Relaxed structures from a DFT study of B at the Σ13 (431)[-111] symmetric tilt grain boundary in bcc Mo

They can include metastable forms and reference structures, such as a clean host or a free molecule. Learned potentials proposed many of the starting structures, and made any amorphous part.

A slab (Mo160), relaxed in r2SCAN with the first 24 atoms held:
160
Lattice="10.9146 0 0 -4.5478 9.2756 0 0 0 36.94" pbc="T T F"
Mo -0.585 2.224 16.757
Mo 2.144 2.224 16.757
Mo 4.873 2.224 16.757
Mo 7.601 2.224 16.757
Mo -4.319 8.871 17.565
Mo -1.59 8.871 17.565
Mo 1.139 8.871 17.565
Mo 3.868 8.871 17.565
Mo -0.819 6.332 17.856
Mo 1.911 6.332 17.856
Mo 4.639 6.332 17.856
Mo 7.368 6.332 17.856
Mo 1.452 1.682 19.084
Mo 4.18 1.682 19.084
Mo 6.909 1.682 19.084
Mo 9.638 1.682 19.084
Mo -2.052 4.222 19.363
Mo 0.677 4.222 19.363
Mo 3.405 4.222 19.363
Mo 6.134 4.222 19.363
Mo -2.862 6.845 20.187
Mo -0.134 6.845 20.187
Mo 2.595 6.845 20.187
Mo 5.324 6.845 20.187
Mo -3.421 7.448 6.494
Mo -0.692 7.448 6.494
Mo 2.036 7.448 6.494
Mo 4.765 7.448 6.494
Mo 0.18 5.029 7.017
Mo 2.909 5.029 7.017
Mo 5.638 5.029 7.017
Mo 8.366 5.029 7.017
Mo 1.142 2.528 7.618
Mo 3.871 2.528 7.618
Mo 6.599 2.528 7.618
Mo 9.328 2.528 7.618
Mo 2.034 0.053 8.109
Mo 4.763 0.053 8.109
Mo 7.492 0.053 8.109
Mo 10.22 0.053 8.109
Mo -1.566 6.814 8.769
Mo 1.162 6.814 8.769
Mo 3.891 6.814 8.769
Mo 6.62 6.814 8.769
Mo -0.679 4.311 9.372
Mo 2.05 4.311 9.372
Mo 4.778 4.311 9.372
Mo 7.507 4.311 9.372
Mo 0.264 1.812 9.998
Mo 2.993 1.812 9.998
Mo 5.721 1.812 9.998
Mo 8.45 1.812 9.998
Mo -3.394 8.61 10.602
Mo -0.666 8.61 10.602
Mo 2.063 8.61 10.602
Mo 4.792 8.61 10.602
Mo -2.492 6.098 11.256
Mo 0.237 6.098 11.256
Mo 2.966 6.098 11.256
Mo 5.694 6.098 11.256
Mo -1.597 3.588 11.849
Mo 1.132 3.588 11.849
Mo 3.86 3.588 11.849
Mo 6.589 3.588 11.849
Mo 2.064 1.084 12.498
Mo 4.792 1.084 12.498
Mo 7.521 1.084 12.498
Mo 10.249 1.084 12.498
Mo -1.613 7.887 13.09
Mo 1.116 7.887 13.09
Mo 3.844 7.887 13.09
Mo 6.573 7.887 13.09
Mo -0.674 5.38 13.7
Mo 2.055 5.38 13.7
Mo 4.783 5.38 13.7
Mo 7.512 5.38 13.7
Mo 0.237 2.874 14.312
Mo 2.966 2.874 14.312
Mo 5.694 2.874 14.312
Mo 8.423 2.874 14.312
Mo 1.164 0.369 15.008
Mo 3.893 0.369 15.008
Mo 6.621 0.369 15.008
Mo 9.35 0.369 15.008
Mo -2.529 7.183 15.521
Mo 0.2 7.183 15.521
Mo 2.928 7.183 15.521
Mo 5.657 7.183 15.521
Mo -1.609 4.632 16.148
Mo 1.12 4.632 16.148
Mo 3.849 4.632 16.148
Mo 6.577 4.632 16.148
Mo -3.89 9.255 20.793
Mo -1.161 9.255 20.793
Mo 1.567 9.255 20.793
Mo 4.296 9.255 20.792
Mo -0.263 2.532 21.416
Mo 2.466 2.532 21.416
Mo 5.194 2.532 21.416
Mo 7.923 2.532 21.416
Mo -1.116 4.991 21.93
Mo 1.613 4.991 21.93
Mo 4.341 4.991 21.93
Mo 7.07 4.991 21.93
Mo -2.044 7.496 22.63
Mo 0.684 7.496 22.629
Mo 3.413 7.496 22.63
Mo 6.142 7.496 22.629
Mo 1.591 0.727 23.238
Mo 4.32 0.727 23.238
Mo 7.048 0.727 23.238
Mo 9.777 0.727 23.238
Mo 0.653 3.233 23.849
Mo 3.381 3.233 23.849
Mo 6.11 3.233 23.849
Mo 8.838 3.233 23.849
Mo -0.218 5.705 24.441
Mo 2.51 5.705 24.441
Mo 5.239 5.705 24.441
Mo 7.967 5.705 24.441
Mo -3.88 8.21 25.09
Mo -1.151 8.21 25.09
Mo 1.578 8.21 25.09
Mo 4.306 8.21 25.09
Mo -0.227 1.444 25.682
Mo 2.502 1.444 25.683
Mo 5.231 1.444 25.683
Mo 7.959 1.444 25.683
Mo -1.129 3.956 26.337
Mo 1.599 3.956 26.337
Mo 4.328 3.956 26.337
Mo 7.057 3.955 26.337
Mo -2.019 6.434 26.941
Mo 0.71 6.434 26.941
Mo 3.438 6.434 26.941
Mo 6.167 6.434 26.941
Mo -2.963 8.933 27.567
Mo -0.234 8.933 27.567
Mo 2.495 8.933 27.567
Mo 5.223 8.933 27.567
Mo 0.698 2.159 28.17
Mo 3.427 2.16 28.17
Mo 6.156 2.159 28.17
Mo 8.884 2.16 28.169
Mo -0.249 4.674 28.829
Mo 2.479 4.674 28.829
Mo 5.207 4.675 28.829
Mo 7.937 4.673 28.83
Mo -1.142 7.148 29.321
Mo 1.588 7.149 29.321
Mo 4.316 7.149 29.322
Mo 7.046 7.148 29.321
Mo 2.445 0.374 29.921
Mo 5.173 0.375 29.922
Mo 7.902 0.375 29.922
Mo 10.63 0.375 29.922
Mo -1.155 2.794 30.445
Mo 1.571 2.794 30.444
Mo 4.302 2.795 30.444
Mo 7.03 2.794 30.444
